Relaxed point defects in As2SbIn3 (Cmc21)

Each is one defect in a periodic cell, named by the atoms that it adds and removes. Nearby atoms may have rearranged, and its site needn't be the most stable one. Unless it was free, the lattice is the bulk crystal's, which may come from another functional.

In in place of one Sb atom (As16In25Sb7, charge +1, atomic moments summing to 0.5 μB), relaxed in r2SCAN+rVV10:
48
Lattice="0 -7.6017 7.2269 0 -7.6017 -7.2269 13.171 0 0" pbc="T T T"
In 2.337 -5.135 -4.671
In 4.345 -8.818 -4.596
In 8.878 -8.838 -4.561
In 10.787 -5.046 -4.559
In 0.061 -9.097 -4.536
In 6.591 -5.17 -4.42
Sb 6.602 -10.171 -3.6
As 2.269 -10.139 -3.625
As 10.994 -10.081 -3.575
As 4.397 -6.373 -3.614
As 8.771 -6.391 -3.577
In 0.021 -6.269 -3.581
In 4.291 -14.003 -1.01
In 2.297 -10.146 -0.974
In 4.249 -6.378 -0.966
In 2.329 -2.604 -0.987
In 8.883 -13.979 -0.946
In 10.905 -10.153 -0.919
In 8.85 -6.375 -0.93
In 10.824 -2.578 -0.949
In 0.013 -13.752 -0.802
In 6.594 -10.007 -0.793
In 13.046 -6.129 -0.818
In 6.589 -2.402 -0.791
As 2.271 -12.613 -0.065
Sb 0.005 -1.276 -0.071
Sb 6.573 -12.697 0.004
As 10.936 -12.625 0.018
Sb 0.018 -8.837 0.015
As 4.367 -8.835 -0.017
As 8.819 -8.835 0.007
Sb 6.546 -5.093 0.016
As 2.178 -5.044 -0.023
As 4.36 -1.236 -0.018
As 8.801 -1.218 0.019
As 10.864 -4.997 0.075
In 4.258 -8.874 2.62
In 8.912 -8.831 2.644
In 2.282 -5.019 2.62
In 10.85 -4.98 2.701
In 0.017 -9 2.826
In 6.571 -5.268 2.822
As 2.204 -10.257 3.589
As 10.968 -10.185 3.63
Sb 6.594 -10.084 3.624
As 4.31 -6.403 3.577
As 8.825 -6.378 3.638
Sb 13.156 -6.288 3.621

In in place of one Sb atom (As16In25Sb7, charge +3, atomic moments summing to 0.5 μB), relaxed in r2SCAN+rVV10:
48
Lattice="0 -7.6017 7.2269 0 -7.6017 -7.2269 13.171 0 0" pbc="T T T"
In 13.15 -6.478 -4.715
In 4.366 -8.805 -4.648
In 8.808 -8.81 -4.635
In 2.472 -4.988 -4.589
In 10.65 -4.985 -4.584
In 0.001 -9.529 -4.462
In 6.563 -5.163 -4.443
As 2.334 -10.161 -3.618
Sb 6.584 -10.159 -3.599
As 10.844 -10.165 -3.602
As 4.396 -6.404 -3.592
As 8.734 -6.404 -3.585
In 4.321 -13.973 -1.002
In 8.871 -13.978 -0.987
In 2.369 -10.155 -0.973
In 10.823 -10.158 -0.957
In 4.324 -6.387 -0.955
In 2.333 -2.486 -0.967
In 10.848 -2.493 -0.964
In 0.019 -13.656 -0.913
In 8.856 -6.389 -0.948
In 6.595 -9.979 -0.797
In 6.594 -2.424 -0.829
In 0.008 -6.143 -0.337
Sb 0.013 -8.906 -0.11
Sb 6.596 -12.661 -0.01
As 2.278 -12.605 -0.02
As 10.923 -12.615 -0.01
As 4.377 -8.82 0.005
As 8.812 -8.819 0.014
Sb 6.589 -5.078 0.028
As 2.289 -4.958 -0.047
As 10.894 -4.963 -0.043
Sb 0.003 -1.177 0.037
As 4.405 -1.204 -0.043
As 8.781 -1.209 -0.032
In 4.265 -8.858 2.636
In 8.895 -8.854 2.648
In 2.358 -5.025 2.621
In 10.803 -5.028 2.626
In 13.167 -8.998 2.734
In 6.58 -5.248 2.828
Sb 13.166 -6.289 3.531
As 2.177 -10.175 3.615
As 10.982 -10.176 3.617
Sb 6.576 -10.102 3.607
As 4.347 -6.411 3.593
As 8.814 -6.407 3.605

In in place of one As atom (As15In25Sb8, charge +2), relaxed in r2SCAN+rVV10:
48
Lattice="0 -7.6017 7.2269 0 -7.6017 -7.2269 13.171 0 0" pbc="T T T"
In 8.883 -8.804 -4.572
In 4.341 -8.745 -4.612
In 10.849 -5.015 -4.523
In 13.115 -8.983 -4.381
In 6.549 -5.203 -4.369
In 2.185 -5.039 -4.403
As 2.246 -10.12 -3.777
As 10.919 -10.152 -3.583
Sb 6.589 -10.099 -3.617
As 8.786 -6.36 -3.618
As 4.325 -6.349 -3.567
Sb 13.087 -6.344 -3.477
In 2.385 -10.034 -1.205
In 8.83 -14.022 -0.971
In 8.888 -6.347 -0.978
In 10.851 -2.595 -0.981
In 12.889 -13.918 -0.896
In 10.877 -10.156 -0.943
In 4.288 -6.41 -0.938
In 2.331 -2.576 -0.902
In 6.663 -10.013 -0.813
In 6.578 -2.367 -0.829
In 13.16 -6.231 -0.699
Sb 6.548 -12.693 0.035
As 10.854 -12.609 0.05
Sb 0.084 -8.998 0.049
As 4.404 -8.9 -0.013
As 8.846 -8.787 0.006
As 2.234 -5.06 -0.002
Sb 6.575 -5.068 -0.032
As 10.946 -5.032 0.043
Sb 0.004 -1.315 0.046
As 8.815 -1.25 0.01
As 4.362 -1.156 -0.025
In 2.262 -12.641 0.091
In 4.275 -8.923 2.626
In 8.901 -8.796 2.645
In 2.366 -5.017 2.625
In 10.852 -4.978 2.678
In 6.653 -5.166 2.763
In 0.038 -9.027 2.875
As 4.439 -6.42 3.43
Sb 6.617 -10.103 3.603
As 10.947 -10.148 3.616
As 8.832 -6.361 3.627
Sb 0.023 -6.288 3.568
As 2.236 -10.169 3.705
In 4.376 -6.392 6.002

In in place of one As atom (As15In25Sb8, charge -2), relaxed in r2SCAN+rVV10:
48
Lattice="0 -7.6017 7.2269 0 -7.6017 -7.2269 13.171 0 0" pbc="T T T"
In 4.314 -8.755 -4.607
In 8.884 -8.833 -4.585
In 10.91 -5.022 -4.598
In 2.383 -4.952 -4.499
In 13.142 -8.924 -4.439
In 6.578 -5.214 -4.432
As 2.227 -10.077 -3.718
As 10.948 -10.156 -3.605
Sb 6.58 -10.106 -3.588
As 8.832 -6.368 -3.649
As 4.399 -6.36 -3.506
Sb 0.034 -6.257 -3.544
In 2.356 -10.196 -1.072
In 4.182 -14.091 -1.048
In 8.883 -6.472 -1.007
In 10.845 -2.628 -1.005
In 8.813 -13.948 -0.94
In 10.911 -10.201 -0.941
In 4.335 -6.341 -0.876
In 2.307 -2.545 -0.856
In 13.109 -13.808 -0.779
In 6.55 -10.046 -0.761
In 6.66 -2.442 -0.829
In 13.118 -6.192 -0.742
Sb 6.483 -12.753 -0.02
As 10.866 -12.653 -0.015
In 2.209 -12.632 0.046
Sb 0.046 -8.881 -0.024
As 8.81 -8.897 -0.01
As 4.355 -8.791 -0.016
Sb 6.672 -5.095 0.014
As 10.863 -5.054 -0.007
As 2.211 -5.034 0.012
As 4.464 -1.301 -0.012
Sb 13.09 -1.323 -0.016
As 8.84 -1.219 -0.019
In 4.247 -8.815 2.621
In 8.884 -8.81 2.637
In 10.87 -5.006 2.641
In 2.295 -4.982 2.668
In 0.031 -8.996 2.788
In 6.62 -5.192 2.812
As 4.39 -6.361 3.532
As 10.943 -10.159 3.578
Sb 6.576 -10.108 3.588
As 8.828 -6.368 3.628
Sb 13.146 -6.311 3.608
As 2.233 -10.112 3.734

In in place of one As atom (As15In25Sb8, charge +1, atomic moments summing to 0.5 μB), relaxed in r2SCAN+rVV10:
48
Lattice="0 -7.6017 7.2269 0 -7.6017 -7.2269 13.171 0 0" pbc="T T T"
In 4.334 -8.759 -4.619
In 8.88 -8.816 -4.573
In 10.854 -5.023 -4.541
In 13.109 -8.972 -4.408
In 6.557 -5.211 -4.38
In 2.24 -5.039 -4.414
As 2.234 -10.128 -3.794
As 10.923 -10.164 -3.591
Sb 6.583 -10.109 -3.608
As 8.794 -6.369 -3.618
As 4.348 -6.369 -3.549
Sb 13.11 -6.333 -3.497
In 4.359 -13.909 -1.166
In 2.421 -10.071 -1.218
In 8.846 -14.027 -0.971
In 8.883 -6.347 -0.976
In 10.864 -2.608 -0.98
In 12.958 -13.823 -0.853
In 10.882 -10.165 -0.945
In 4.305 -6.4 -0.925
In 2.31 -2.559 -0.884
In 6.66 -10.01 -0.799
In 6.563 -2.344 -0.825
In 0 -6.256 -0.717
Sb 6.587 -12.694 0.027
As 10.826 -12.616 0.036
Sb 0.105 -9.029 0.035
As 4.404 -8.885 -0.004
As 8.849 -8.789 0.002
As 2.232 -5.059 -0.004
As 10.957 -5.053 0.025
Sb 6.581 -5.049 -0.017
As 8.818 -1.262 0.004
Sb 13.146 -1.288 0.02
As 4.347 -1.129 -0.033
In 2.175 -12.628 0.09
In 4.267 -8.904 2.641
In 8.898 -8.8 2.643
In 2.329 -5.04 2.63
In 10.861 -4.997 2.662
In 6.637 -5.178 2.775
In 0.034 -9.043 2.861
As 4.419 -6.406 3.467
As 10.94 -10.161 3.609
Sb 6.608 -10.109 3.604
As 8.828 -6.364 3.621
Sb 13.168 -6.319 3.579
As 2.237 -10.172 3.719

In in place of one As atom (As15In25Sb8, charge +3, atomic moments summing to 0.5 μB), relaxed in r2SCAN+rVV10:
48
Lattice="0 -7.6017 7.2269 0 -7.6017 -7.2269 13.171 0 0" pbc="T T T"
In 4.325 -8.807 -4.572
In 8.886 -8.792 -4.591
In 10.856 -4.993 -4.547
In 13.13 -9.002 -4.397
In 6.609 -5.189 -4.359
In 2.309 -5.021 -4.294
As 2.231 -10.137 -3.688
As 10.918 -10.151 -3.621
Sb 6.611 -10.096 -3.615
As 4.409 -6.386 -3.574
As 8.829 -6.362 -3.615
Sb 13.128 -6.327 -3.574
In 2.301 -9.952 -1.105
In 8.825 -14.021 -1
In 10.825 -10.175 -0.992
In 8.892 -6.364 -0.977
In 10.821 -2.591 -0.987
In 12.848 -13.938 -0.93
In 4.297 -6.395 -0.934
In 2.296 -2.598 -0.943
In 6.633 -9.988 -0.823
In 0.006 -6.193 -0.759
In 6.578 -2.393 -0.817
As 10.841 -12.608 0.031
As 4.387 -8.881 0.002
Sb 13.147 -8.942 0.035
As 8.823 -8.8 0.003
As 2.241 -5.059 0.008
Sb 6.589 -5.087 -0.004
As 10.95 -5.031 0.003
Sb 13.16 -1.326 0.029
As 4.339 -1.248 0.018
As 8.795 -1.239 0.001
In 2.214 -12.688 0.06
Sb 6.569 -12.662 0.054
In 4.311 -8.864 2.635
In 8.899 -8.798 2.64
In 2.355 -5.01 2.644
In 10.855 -4.975 2.637
In 6.652 -5.164 2.792
In 0.006 -9.022 2.851
As 4.429 -6.389 3.514
Sb 0.012 -6.291 3.549
As 2.245 -10.121 3.648
Sb 6.618 -10.096 3.617
As 10.94 -10.145 3.614
As 8.845 -6.36 3.606
In 4.486 -6.507 6.097

In in place of one As atom (As15In25Sb8, charge -1, atomic moments summing to 0.6 μB), relaxed in r2SCAN+rVV10:
48
Lattice="0 -7.6017 7.2269 0 -7.6017 -7.2269 13.171 0 0" pbc="T T T"
In 4.32 -8.761 -4.611
In 8.884 -8.828 -4.582
In 10.892 -5.028 -4.58
In 2.364 -4.973 -4.47
In 13.126 -8.94 -4.432
In 6.583 -5.218 -4.406
As 2.226 -10.113 -3.759
As 10.939 -10.166 -3.606
Sb 6.581 -10.107 -3.594
As 8.826 -6.374 -3.63
As 4.391 -6.372 -3.514
Sb 0.019 -6.281 -3.544
In 4.264 -13.942 -1.078
In 2.405 -10.156 -1.146
In 8.825 -14.003 -0.965
In 8.878 -6.406 -0.988
In 10.867 -2.628 -0.992
In 10.889 -10.192 -0.949
In 4.322 -6.371 -0.892
In 2.295 -2.543 -0.853
In 13.033 -13.763 -0.804
In 6.607 -10.032 -0.771
In 6.595 -2.382 -0.817
In 13.153 -6.248 -0.75
Sb 6.554 -12.729 0.004
As 10.811 -12.639 0.002
Sb 0.075 -8.97 -0.002
As 4.382 -8.836 -0.002
As 8.829 -8.84 -0.006
Sb 6.62 -5.064 0.005
As 10.921 -5.068 -0.005
As 2.217 -5.047 0.006
As 8.83 -1.254 -0.012
Sb 13.104 -1.284 -0.01
As 4.393 -1.191 -0.023
In 2.149 -12.629 0.066
In 4.258 -8.851 2.645
In 8.89 -8.807 2.64
In 10.878 -5.01 2.636
In 2.293 -5.029 2.654
In 0.029 -9.03 2.815
In 6.622 -5.186 2.8
As 4.399 -6.376 3.516
As 10.938 -10.168 3.59
Sb 6.591 -10.112 3.601
As 8.829 -6.365 3.614
Sb 13.141 -6.335 3.597
As 2.235 -10.133 3.741

Sb in place of one In atom (As16In23Sb9, charge -2), loosely relaxed in r2SCAN+rVV10:
48
Lattice="0 -7.6017 7.2269 0 -7.6017 -7.2269 13.171 0 0" pbc="T T T"
In 4.219 -8.857 -4.611
In 8.899 -8.85 -4.6
In 11.07 -5.114 -4.578
In 0.018 -8.8 -4.358
In 6.768 -5.269 -4.325
Sb 0.406 -6.078 -3.794
As 11.003 -10.134 -3.653
As 2.158 -10.194 -3.604
As 4.407 -6.367 -3.627
As 8.99 -6.418 -3.581
Sb 6.592 -10.042 -3.54
In 8.821 -14.013 -0.967
In 10.842 -10.248 -1.004
In 4.233 -6.377 -0.963
In 13.11 -6.238 -1.021
In 10.838 -2.671 -0.967
In 2.278 -2.624 -0.96
In 4.114 -13.922 -0.889
In 2.257 -10.365 -0.947
In 8.873 -6.454 -0.928
In 6.553 -2.412 -0.86
In 13.084 -13.886 -0.838
In 6.554 -10.023 -0.7
Sb 13.146 -8.918 -0.114
As 4.33 -1.247 -0.054
Sb 6.534 -12.746 0.049
As 10.866 -12.685 -0.017
As 8.822 -8.894 0.049
As 4.279 -8.846 0.011
As 2.144 -5.077 -0.038
Sb 6.563 -5.102 -0.001
As 10.933 -5.11 0.001
Sb 13.118 -1.371 0.018
As 8.786 -1.28 -0.036
As 2.047 -12.708 0.272
Sb 3.755 -11.754 2.31
In 2.247 -4.995 2.601
In 13.095 -9.075 2.684
In 8.938 -8.798 2.72
In 4.29 -8.56 2.708
In 10.967 -5 2.653
In 6.653 -5.093 2.822
As 10.944 -10.258 3.613
As 2.242 -10.054 3.608
Sb 6.592 -10.076 3.558
Sb 0.026 -6.406 3.571
As 8.862 -6.301 3.601
As 4.383 -6.153 3.681

Sb in place of one In atom (As16In23Sb9, charge -4), loosely relaxed in r2SCAN+rVV10:
48
Lattice="0 -7.6017 7.2269 0 -7.6017 -7.2269 13.171 0 0" pbc="T T T"
In 8.877 -8.815 -4.594
In 11.06 -5.208 -4.531
In 4.361 -8.699 -4.357
In 6.496 -5.245 -4.429
In 0.02 -8.879 -4.225
As 4.046 -6.078 -3.869
As 2.259 -10.236 -3.655
As 8.804 -6.363 -3.669
Sb 6.661 -10.221 -3.641
As 10.931 -10.103 -3.57
Sb 0.396 -6.151 -3.644
In 4.241 -6.338 -1.256
In 2.358 -10.393 -0.99
In 8.851 -6.466 -1.012
In 8.846 -13.967 -0.949
In 0.038 -13.877 -0.922
In 10.905 -10.25 -0.903
In 13.08 -6.347 -0.878
In 10.856 -2.625 -0.937
In 6.581 -10.09 -0.84
In 6.547 -2.458 -0.8
In 2.199 -2.686 -0.66
As 4.36 -8.777 -0.238
Sb 6.462 -12.794 -0.052
Sb 6.543 -5.174 -0.068
As 2.247 -12.818 0.021
As 10.967 -12.726 0.011
As 8.815 -8.911 0.015
As 2.171 -5.2 0.007
As 10.882 -5.094 -0.017
As 8.777 -1.258 -0.034
Sb 0.074 -9.009 0.08
As 4.374 -1.377 0.167
Sb 13.053 -1.289 0.176
In 4.291 -9.058 2.414
Sb 2.486 -11.293 2.518
In 2.356 -5.097 2.648
In 10.813 -4.904 2.632
In 8.969 -8.874 2.681
In 6.605 -5.287 2.765
In 13.164 -9.045 2.922
As 4.424 -6.541 3.472
Sb 13.077 -6.236 3.496
As 10.965 -10.306 3.629
Sb 6.635 -10.131 3.597
As 8.86 -6.398 3.602
As 2.207 -9.068 4.298
In 4.147 -6.662 6.12

Sb in place of one In atom (As16In23Sb9, charge -1, atomic moments summing to 0.5 μB), loosely relaxed in r2SCAN+rVV10:
48
Lattice="0 -7.6017 7.2269 0 -7.6017 -7.2269 13.171 0 0" pbc="T T T"
In 4.224 -8.837 -4.624
In 8.907 -8.846 -4.582
In 11.076 -5.099 -4.55
In 13.156 -8.797 -4.352
In 6.781 -5.272 -4.334
Sb 0.397 -6.094 -3.755
As 2.16 -10.154 -3.628
As 10.99 -10.156 -3.635
Sb 6.576 -10.035 -3.562
As 4.427 -6.364 -3.61
As 8.997 -6.415 -3.574
In 8.834 -14.019 -0.973
In 2.262 -10.298 -0.982
In 10.851 -10.244 -0.988
In 13.102 -6.242 -0.997
In 10.845 -2.641 -0.973
In 4.168 -13.942 -0.93
In 4.231 -6.378 -0.938
In 8.882 -6.439 -0.926
In 2.291 -2.64 -0.943
In 13.046 -13.9 -0.828
In 6.57 -2.418 -0.831
In 6.554 -10.019 -0.724
Sb 13.146 -8.912 -0.078
Sb 6.55 -12.738 0.048
As 10.87 -12.678 0.01
As 4.291 -8.85 0.015
As 8.814 -8.886 0.027
As 2.14 -5.086 -0.015
Sb 6.567 -5.11 0.004
As 10.936 -5.084 -0.006
Sb 13.135 -1.364 0.026
As 8.796 -1.272 -0.013
As 4.338 -1.243 -0.049
As 2.08 -12.695 0.142
Sb 3.656 -11.835 2.233
In 2.263 -4.977 2.618
In 10.958 -5.013 2.642
In 13.102 -9.06 2.719
In 8.902 -8.809 2.685
In 4.285 -8.599 2.706
In 6.653 -5.103 2.825
As 10.92 -10.227 3.608
As 2.241 -10.085 3.614
Sb 6.573 -10.097 3.585
Sb 0.036 -6.384 3.593
As 8.857 -6.327 3.6
As 4.385 -6.18 3.654

Sb in place of one In atom (As16In23Sb9, charge -3, atomic moments summing to 0.5 μB), relaxed in r2SCAN+rVV10:
48
Lattice="0 -7.6017 7.2269 0 -7.6017 -7.2269 13.171 0 0" pbc="T T T"
In 8.871 -8.807 -4.584
In 4.257 -8.727 -4.477
In 11.029 -5.154 -4.531
In 6.562 -5.226 -4.427
In 13.111 -8.905 -4.246
As 4.185 -6.156 -3.76
As 2.203 -10.231 -3.679
Sb 0.333 -6.185 -3.674
Sb 6.584 -10.105 -3.624
As 10.885 -10.142 -3.56
As 8.833 -6.361 -3.648
In 4.254 -6.369 -1.126
In 2.339 -10.38 -1.036
In 8.856 -6.452 -0.999
In 10.868 -2.635 -0.963
In 8.846 -13.99 -0.945
In 0.01 -13.901 -0.884
In 10.878 -10.263 -0.898
In 13.102 -6.336 -0.896
In 6.567 -10.073 -0.811
In 6.567 -2.46 -0.771
In 2.227 -2.682 -0.748
As 4.327 -8.83 -0.155
As 2.24 -12.796 -0.006
Sb 6.48 -12.778 -0.036
As 10.951 -12.729 0.019
Sb 0.057 -9.01 0.038
As 8.803 -8.895 0.014
As 2.167 -5.175 0.006
Sb 6.563 -5.161 -0.016
As 10.904 -5.101 -0.028
As 8.799 -1.272 -0.016
As 4.365 -1.33 0.092
Sb 13.081 -1.33 0.147
Sb 2.618 -11.532 2.516
In 4.317 -9.119 2.485
In 2.352 -5.106 2.649
In 10.824 -4.932 2.619
In 8.949 -8.819 2.67
In 6.594 -5.195 2.813
In 13.156 -9.018 2.874
As 4.438 -6.518 3.459
Sb 13.083 -6.237 3.528
As 10.952 -10.254 3.609
Sb 6.672 -10.133 3.634
As 8.84 -6.362 3.614
As 2.222 -9.067 4.195
In 4.186 -6.58 6.098

As in place of one In atom (As17In23Sb8, charge -2), loosely relaxed in r2SCAN+rVV10:
48
Lattice="0 -7.6017 7.2269 0 -7.6017 -7.2269 13.171 0 0" pbc="T T T"
In 4.245 -8.786 -4.556
In 8.874 -8.781 -4.574
In 2.217 -5.031 -4.567
In 10.788 -4.979 -4.598
In 13.138 -8.965 -4.44
In 6.552 -5.166 -4.38
As 10.914 -10.168 -3.638
As 2.188 -10.108 -3.564
Sb 6.552 -10.092 -3.612
As 4.308 -6.331 -3.603
As 8.774 -6.346 -3.566
Sb 13.082 -6.298 -3.601
In 8.888 -14.02 -1.005
In 10.761 -10.22 -0.984
As 0.717 -6.621 -1.026
In 4.271 -6.339 -0.952
In 4.355 -13.961 -0.921
In 2.239 -10.199 -0.915
In 9.12 -6.284 -0.898
In 10.778 -2.819 -0.905
In 2.244 -2.494 -0.943
In 0 -13.799 -0.825
In 6.533 -9.937 -0.794
In 6.576 -2.432 -0.722
As 11.458 -5.272 -0.167
As 2.251 -12.675 0
As 10.921 -12.663 -0.018
Sb 6.648 -12.631 0.027
Sb 13.09 -9.037 0.041
As 4.288 -8.802 0.016
As 8.769 -8.78 -0.019
Sb 6.677 -5.149 -0.024
Sb 13.056 -1.284 -0.035
As 4.351 -1.213 0.017
As 8.818 -1.245 0.002
As 2.352 -4.902 0.064
In 10.802 -4.957 2.406
In 8.845 -8.8 2.636
In 4.238 -8.787 2.675
In 2.276 -4.962 2.698
In 6.576 -5.197 2.792
In 13.119 -8.979 2.851
As 2.187 -10.162 3.629
As 10.874 -10.151 3.641
As 4.343 -6.332 3.643
As 8.821 -6.336 3.577
Sb 13.093 -6.252 3.591
Sb 6.546 -10.071 3.664

As in place of one In atom (As17In23Sb8, charge -4), loosely relaxed in r2SCAN+rVV10:
48
Lattice="0 -7.6017 7.2269 0 -7.6017 -7.2269 13.171 0 0" pbc="T T T"
In 9.018 -8.88 -4.674
In 4.331 -8.903 -4.613
In 2.272 -5.143 -4.552
In 11.084 -5.119 -4.522
In 0.078 -8.869 -4.389
In 6.654 -5.249 -4.397
Sb 6.682 -10.171 -3.679
As 2.263 -10.22 -3.61
As 11.078 -10.2 -3.613
As 4.404 -6.449 -3.634
As 8.906 -6.427 -3.631
Sb 0.104 -6.314 -3.207
In 4.324 -14.067 -1.029
In 8.916 -13.915 -1.013
In 3.89 -6.451 -0.988
In 8.728 -6.479 -0.973
In 11.122 -2.933 -0.972
In 2.157 -10.251 -0.921
In 11.1 -10.107 -0.933
In 2.265 -2.546 -0.945
In 0.032 -13.737 -0.773
In 6.588 -10.005 -0.846
In 6.766 -2.488 -0.73
Sb 0.088 -8.499 -0.103
Sb 6.244 -5.209 -0.105
As 12.567 -5.126 -0.102
As 4.44 -1.321 -0.05
As 8.994 -1.16 -0.112
As 2.322 -12.7 0.014
Sb 6.573 -12.686 -0.005
As 10.982 -12.567 0.027
As 4.308 -8.913 -0.039
As 8.861 -8.916 0.008
As 1.886 -4.983 -0.003
Sb 13.15 -1.191 0.014
As 9.433 -4.45 0.432
In 11.3 -4.929 2.308
In 4.327 -8.862 2.628
In 2.291 -5.062 2.624
In 0.072 -9.121 2.658
In 8.967 -8.795 2.7
In 6.76 -5.28 2.684
As 4.443 -6.376 3.541
As 9.067 -6.293 3.544
As 2.293 -10.243 3.601
As 11.019 -10.241 3.602
Sb 6.658 -10.142 3.64
Sb 0.075 -6.448 3.681

As in place of one In atom (As17In23Sb8, charge -6), loosely relaxed in r2SCAN+rVV10:
48
Lattice="0 -7.6017 7.2269 0 -7.6017 -7.2269 13.171 0 0" pbc="T T T"
In 4.285 -8.922 -4.561
In 8.961 -8.905 -4.648
In 11.245 -5.832 -4.58
In 1.864 -5.371 -4.475
In 0.064 -8.323 -4.45
In 6.507 -5.266 -4.377
As 2.111 -10.122 -3.693
As 11.146 -10.059 -3.735
As 4.252 -6.437 -3.672
Sb 6.642 -10.231 -3.632
As 8.743 -6.472 -3.642
Sb 13.116 -6.063 -2.362
In 11.118 -10.134 -1.065
In 11.333 -2.63 -1.131
In 4.239 -14.015 -0.962
In 0.095 -13.606 -1.008
In 2.19 -10.105 -1.01
In 8.74 -6.642 -1.012
In 4.222 -6.337 -1.011
In 2.404 -2.6 -1.008
In 9.016 -13.954 -0.884
In 6.591 -10.069 -0.796
In 6.784 -2.41 -0.796
As 4.377 -8.821 -0.058
Sb 0.031 -8.524 -0.059
As 2.102 -5.074 -0.149
As 9.067 -1.252 -0.09
Sb 0.23 -1.013 -0.079
Sb 6.593 -12.757 0.009
As 2.289 -12.537 0.04
As 11.072 -12.542 0.032
As 8.879 -9.019 0.028
Sb 6.528 -5.133 -0.005
As 12.541 -4.795 -0.024
As 4.511 -1.272 -0.004
As 9.923 -4.671 0.178
In 2.336 -4.95 2.474
In 4.235 -8.903 2.597
In 10.873 -4.95 2.618
In 13.152 -9.186 2.7
In 9.051 -8.915 2.704
In 6.585 -5.358 2.818
Sb 0.015 -6.374 3.439
As 10.99 -10.532 3.492
As 2.249 -10.351 3.542
Sb 6.608 -10.13 3.592
As 4.287 -6.436 3.593
As 8.866 -6.433 3.665

As in place of one In atom (As17In23Sb8, charge -1, atomic moments summing to 0.5 μB), loosely relaxed in r2SCAN+rVV10:
48
Lattice="0 -7.6017 7.2269 0 -7.6017 -7.2269 13.171 0 0" pbc="T T T"
In 4.27 -8.803 -4.576
In 8.878 -8.798 -4.586
In 10.833 -5.006 -4.562
In 2.254 -5.029 -4.535
In 13.164 -9.018 -4.412
In 6.564 -5.184 -4.404
As 10.92 -10.176 -3.645
As 2.229 -10.149 -3.588
Sb 6.573 -10.1 -3.608
As 4.335 -6.356 -3.608
As 8.78 -6.361 -3.595
Sb 13.116 -6.343 -3.563
In 8.901 -13.98 -0.978
In 10.797 -10.225 -0.995
In 4.304 -6.343 -0.954
In 10.823 -2.649 -0.954
In 2.286 -2.54 -0.964
In 4.318 -13.966 -0.932
In 2.303 -10.211 -0.94
As 0.259 -6.412 -0.854
In 8.962 -6.343 -0.941
In 0.009 -13.802 -0.828
In 6.561 -9.956 -0.792
In 6.59 -2.394 -0.765
As 11.138 -5.117 -0.108
As 2.237 -12.66 0.026
As 10.95 -12.654 0.007
Sb 6.618 -12.65 0.008
Sb 13.134 -9.016 -0.011
As 4.329 -8.804 0.005
As 8.798 -8.807 -0.009
Sb 6.63 -5.097 0.009
As 2.286 -4.977 -0.001
Sb 13.131 -1.284 -0.005
As 4.357 -1.22 0.002
As 8.818 -1.215 -0.002
In 10.835 -4.997 2.527
In 8.872 -8.807 2.641
In 2.324 -4.988 2.642
In 4.268 -8.806 2.659
In 13.151 -8.981 2.804
In 6.584 -5.202 2.822
As 2.208 -10.159 3.611
As 10.921 -10.15 3.613
Sb 6.572 -10.095 3.638
As 4.354 -6.359 3.637
As 8.824 -6.354 3.601
Sb 13.149 -6.27 3.58

As in place of one In atom (As17In23Sb8, charge -3, atomic moments summing to 0.5 μB), loosely relaxed in r2SCAN+rVV10:
48
Lattice="0 -7.6017 7.2269 0 -7.6017 -7.2269 13.171 0 0" pbc="T T T"
In 9.026 -8.903 -4.677
In 4.33 -8.887 -4.59
In 2.228 -5.12 -4.545
In 11.05 -5.121 -4.524
In 0.058 -8.899 -4.356
In 6.639 -5.252 -4.392
Sb 6.68 -10.161 -3.672
As 11.069 -10.257 -3.626
As 2.265 -10.211 -3.597
As 4.367 -6.421 -3.646
As 8.887 -6.445 -3.646
Sb 0.061 -6.318 -3.195
In 4.298 -14.013 -0.999
In 8.891 -13.917 -0.99
In 11.076 -10.133 -0.952
In 8.727 -6.486 -0.997
In 3.968 -6.448 -0.999
In 11.12 -2.899 -1.013
In 2.32 -2.527 -0.958
In 2.172 -10.214 -0.921
In 13.159 -13.781 -0.792
In 6.597 -9.995 -0.844
In 6.753 -2.437 -0.746
As 12.674 -5.172 -0.199
Sb 0.049 -8.519 -0.087
Sb 6.297 -5.169 -0.088
As 9.005 -1.168 -0.115
As 2.243 -12.682 0.014
Sb 6.558 -12.668 0.006
As 10.97 -12.586 0.03
As 4.322 -8.895 -0.03
As 8.865 -8.913 0.002
As 1.994 -4.964 0.001
As 4.448 -1.27 -0.029
Sb 0.01 -1.241 0.042
As 9.523 -4.457 0.393
In 11.237 -5.037 2.323
In 4.328 -8.853 2.633
In 2.332 -5.053 2.644
In 0.064 -9.118 2.668
In 8.948 -8.803 2.687
In 6.747 -5.271 2.714
As 2.289 -10.228 3.6
As 11.006 -10.236 3.579
Sb 6.649 -10.144 3.635
As 4.45 -6.378 3.571
As 9.036 -6.317 3.569
Sb 0.101 -6.447 3.658
